Relaxed structures from a DFT study of SiH4 adsorbed on bare Si(100), with buckled dimers (p(2×2))

They can include metastable forms and reference structures, such as a clean host or a free molecule. Learned potentials proposed many of the starting structures, and made any amorphous part.

A slab (H20Si57), relaxed in r2SCAN+rVV10 with the first 32 atoms held:
77
Lattice="10.8715 0 0 0 10.8715 0 0 0 26" pbc="T T F"
H 0.814 0.797 5.007
H 6.227 0.815 5
H 1.92 1.904 5.007
H 7.338 1.927 5
H 3.515 3.532 5.007
H 8.969 3.509 5
H 4.622 4.638 5.007
H 10.08 4.62 5
H 6.25 6.233 5.007
H 0.791 6.251 5
H 7.356 7.339 5.007
H 1.903 7.362 5
H 3.533 8.945 5
H 8.951 8.968 5.007
H 4.644 10.056 5
H 10.057 10.074 5.007
Si 0 0 5.929
Si 5.436 0 5.929
Si 2.718 2.718 5.929
Si 8.154 2.718 5.929
Si 0 5.436 5.929
Si 5.436 5.436 5.929
Si 2.718 8.154 5.929
Si 8.154 8.154 5.929
Si 4.077 1.359 7.287
Si 9.513 1.359 7.287
Si 1.359 4.077 7.287
Si 6.795 4.077 7.287
Si 4.077 6.795 7.287
Si 9.513 6.795 7.287
Si 1.359 9.513 7.287
Si 6.795 9.513 7.287
Si 8.143 0.011 8.644
Si 5.484 2.67 8.638
Si 10.827 2.764 8.645
Si 2.708 5.446 8.644
Si 8.166 5.427 8.644
Si 0.045 8.109 8.642
Si 5.391 8.198 8.645
Si 2.727 10.859 8.644
Si 1.338 1.378 9.905
Si 4.102 4.051 9.893
Si 6.776 6.815 9.905
Si 9.533 9.492 9.901
Si 6.816 1.338 10.099
Si 9.493 4.102 10.101
Si 1.378 6.776 10.098
Si 4.052 9.532 10.101
Si 10.865 0.001 11.231
Si 2.722 2.715 11.217
Si 5.438 5.432 11.217
Si 8.152 8.16 11.232
Si 5.425 0.008 11.504
Si 8.146 2.729 11.504
Si 0.003 5.441 11.511
Si 2.713 8.151 11.511
Si 1.388 3.925 12.73
Si 4.229 6.766 12.73
Si 9.658 1.378 12.757
Si 4.085 1.526 12.764
Si 6.628 4.069 12.763
Si 9.507 6.949 12.765
Si 6.775 9.368 12.758
Si 1.206 9.519 12.765
Si 2.026 0.712 13.48
Si 7.443 6.128 13.48
Si 8.824 10.202 13.486
Si 3.383 4.771 13.649
Si 0.459 2.289 14.192
Si 5.865 7.695 14.192
Si 10.393 8.632 14.208
Si 5.022 3.133 14.275
H 0.6 5.783 15.169
H 2.357 7.549 15.183
H 2.939 5.212 15.346
Si 1.864 6.277 15.74
H 1.879 6.249 17.219

A slab (H20Si57), relaxed in r2SCAN+rVV10 with the first 32 atoms held:
77
Lattice="10.8715 0 0 0 10.8715 0 0 0 26" pbc="T T F"
H 0.814 0.797 5.007
H 6.227 0.815 5
H 1.92 1.904 5.007
H 7.338 1.927 5
H 3.515 3.532 5.007
H 8.969 3.509 5
H 4.622 4.638 5.007
H 10.08 4.62 5
H 6.25 6.233 5.007
H 0.791 6.251 5
H 7.356 7.339 5.007
H 1.903 7.362 5
H 3.533 8.945 5
H 8.951 8.968 5.007
H 4.644 10.056 5
H 10.057 10.074 5.007
Si 0 0 5.929
Si 5.436 0 5.929
Si 2.718 2.718 5.929
Si 8.154 2.718 5.929
Si 0 5.436 5.929
Si 5.436 5.436 5.929
Si 2.718 8.154 5.929
Si 8.154 8.154 5.929
Si 4.077 1.359 7.287
Si 9.513 1.359 7.287
Si 1.359 4.077 7.287
Si 6.795 4.077 7.287
Si 4.077 6.795 7.287
Si 9.513 6.795 7.287
Si 1.359 9.513 7.287
Si 6.795 9.513 7.287
Si 8.143 0.011 8.644
Si 5.484 2.67 8.638
Si 10.827 2.764 8.645
Si 2.708 5.446 8.644
Si 8.167 5.427 8.644
Si 0.045 8.11 8.642
Si 5.391 8.198 8.645
Si 2.727 10.859 8.644
Si 1.338 1.378 9.904
Si 4.103 4.052 9.893
Si 6.777 6.816 9.904
Si 9.533 9.493 9.901
Si 6.816 1.338 10.099
Si 9.493 4.102 10.101
Si 1.378 6.776 10.099
Si 4.052 9.532 10.101
Si 10.865 0.002 11.232
Si 2.722 2.715 11.216
Si 5.439 5.432 11.217
Si 8.152 8.161 11.231
Si 5.425 0.008 11.503
Si 8.146 2.729 11.503
Si 0.003 5.44 11.511
Si 2.714 8.151 11.511
Si 1.388 3.925 12.729
Si 4.229 6.767 12.73
Si 9.658 1.379 12.758
Si 4.084 1.526 12.763
Si 6.627 4.068 12.764
Si 9.506 6.948 12.764
Si 6.776 9.368 12.757
Si 1.205 9.518 12.765
Si 2.026 0.711 13.48
Si 7.442 6.127 13.48
Si 8.824 10.203 13.487
Si 3.383 4.771 13.648
Si 0.459 2.289 14.192
Si 5.866 7.696 14.192
Si 10.392 8.632 14.207
Si 5.02 3.132 14.275
H 0.6 5.789 15.178
H 2.364 7.55 15.175
H 2.939 5.211 15.345
Si 1.87 6.282 15.739
H 1.893 6.26 17.218

A slab (H20Si57), relaxed in r2SCAN+rVV10 with the first 32 atoms held:
77
Lattice="10.8715 0 0 0 10.8715 0 0 0 26" pbc="T T F"
H 0.814 0.797 5.007
H 6.227 0.815 5
H 1.92 1.904 5.007
H 7.338 1.927 5
H 3.515 3.532 5.007
H 8.969 3.509 5
H 4.622 4.638 5.007
H 10.08 4.62 5
H 6.25 6.233 5.007
H 0.791 6.251 5
H 7.356 7.339 5.007
H 1.903 7.362 5
H 3.533 8.945 5
H 8.951 8.968 5.007
H 4.644 10.056 5
H 10.057 10.074 5.007
Si 0 0 5.929
Si 5.436 0 5.929
Si 2.718 2.718 5.929
Si 8.154 2.718 5.929
Si 0 5.436 5.929
Si 5.436 5.436 5.929
Si 2.718 8.154 5.929
Si 8.154 8.154 5.929
Si 4.077 1.359 7.287
Si 9.513 1.359 7.287
Si 1.359 4.077 7.287
Si 6.795 4.077 7.287
Si 4.077 6.795 7.287
Si 9.513 6.795 7.287
Si 1.359 9.513 7.287
Si 6.795 9.513 7.287
Si 8.144 0.011 8.645
Si 5.484 2.67 8.64
Si 10.826 2.765 8.644
Si 2.708 5.446 8.644
Si 8.165 5.427 8.644
Si 0.045 8.109 8.642
Si 5.39 8.2 8.643
Si 2.728 10.861 8.645
Si 1.338 1.381 9.902
Si 4.101 4.052 9.896
Si 6.774 6.816 9.902
Si 9.535 9.492 9.903
Si 6.816 1.338 10.1
Si 9.49 4.099 10.101
Si 1.379 6.775 10.098
Si 4.056 9.535 10.101
Si 10.869 0.003 11.229
Si 2.719 2.717 11.22
Si 5.436 5.436 11.219
Si 8.152 8.157 11.229
Si 5.431 0.007 11.508
Si 8.147 2.723 11.508
Si -0.001 5.439 11.506
Si 2.716 8.155 11.507
Si 1.371 3.923 12.733
Si 4.23 6.781 12.733
Si 9.658 1.366 12.762
Si 4.081 1.524 12.764
Si 6.629 4.073 12.763
Si 9.51 6.945 12.761
Si 6.788 9.367 12.762
Si 1.21 9.517 12.761
Si 2.024 0.708 13.484
Si 7.444 6.132 13.479
Si 8.849 10.176 13.496
Si 3.369 4.783 13.62
Si 0.453 2.283 14.198
Si 5.87 7.701 14.198
Si 10.423 8.603 14.212
Si 5.003 3.151 14.257
H 2.719 5.443 15.176
Si 3.036 5.119 16.655
H 2.706 3.699 16.871
H 4.456 5.446 16.876
H 2.123 6.033 17.379

A slab (H20Si57), relaxed in r2SCAN+rVV10 with the first 32 atoms held:
77
Lattice="10.8715 0 0 0 10.8715 0 0 0 26" pbc="T T F"
H 0.814 0.797 5.007
H 6.227 0.815 5
H 1.92 1.904 5.007
H 7.338 1.927 5
H 3.515 3.532 5.007
H 8.969 3.509 5
H 4.622 4.638 5.007
H 10.08 4.62 5
H 6.25 6.233 5.007
H 0.791 6.251 5
H 7.356 7.339 5.007
H 1.903 7.362 5
H 3.533 8.945 5
H 8.951 8.968 5.007
H 4.644 10.056 5
H 10.057 10.074 5.007
Si 0 0 5.929
Si 5.436 0 5.929
Si 2.718 2.718 5.929
Si 8.154 2.718 5.929
Si 0 5.436 5.929
Si 5.436 5.436 5.929
Si 2.718 8.154 5.929
Si 8.154 8.154 5.929
Si 4.077 1.359 7.287
Si 9.513 1.359 7.287
Si 1.359 4.077 7.287
Si 6.795 4.077 7.287
Si 4.077 6.795 7.287
Si 9.513 6.795 7.287
Si 1.359 9.513 7.287
Si 6.795 9.513 7.287
Si 8.14 0.01 8.639
Si 5.478 2.685 8.641
Si 10.83 2.76 8.643
Si 8.169 5.42 8.644
Si 0.042 8.109 8.639
Si 5.391 8.195 8.641
Si 2.723 10.863 8.646
Si 2.72 5.444 8.653
Si 1.345 1.389 9.912
Si 4.113 4.057 9.934
Si 6.765 6.798 9.898
Si 9.533 9.496 9.901
Si 6.812 1.345 10.078
Si 9.5 4.095 10.1
Si 1.374 6.774 10.088
Si 4.05 9.527 10.092
Si 10.867 0.001 11.232
Si 2.703 2.735 11.243
Si 8.148 8.14 11.203
Si 5.445 5.461 11.271
Si 5.408 0.033 11.473
Si 8.156 2.704 11.492
Si 0.029 5.415 11.503
Si 2.7 8.157 11.498
Si 4.104 6.703 12.742
Si 9.528 6.931 12.716
Si 6.824 9.444 12.685
Si 9.668 1.377 12.767
Si 4.065 1.516 12.764
Si 1.431 3.962 12.768
Si 6.64 4.009 12.783
Si 1.202 9.516 12.758
Si 2.01 0.713 13.479
Si 7.56 5.986 13.492
Si 8.881 10.188 13.489
Si 5.915 7.653 13.915
Si 3.239 4.889 13.975
Si 0.46 2.302 14.178
Si 4.955 3.166 14.223
Si 10.415 8.583 14.194
H 2.797 5.35 15.326
Si 5.571 8.174 16.167
H 4.521 9.221 16.248
H 6.832 8.697 16.752
H 5.132 6.973 16.92
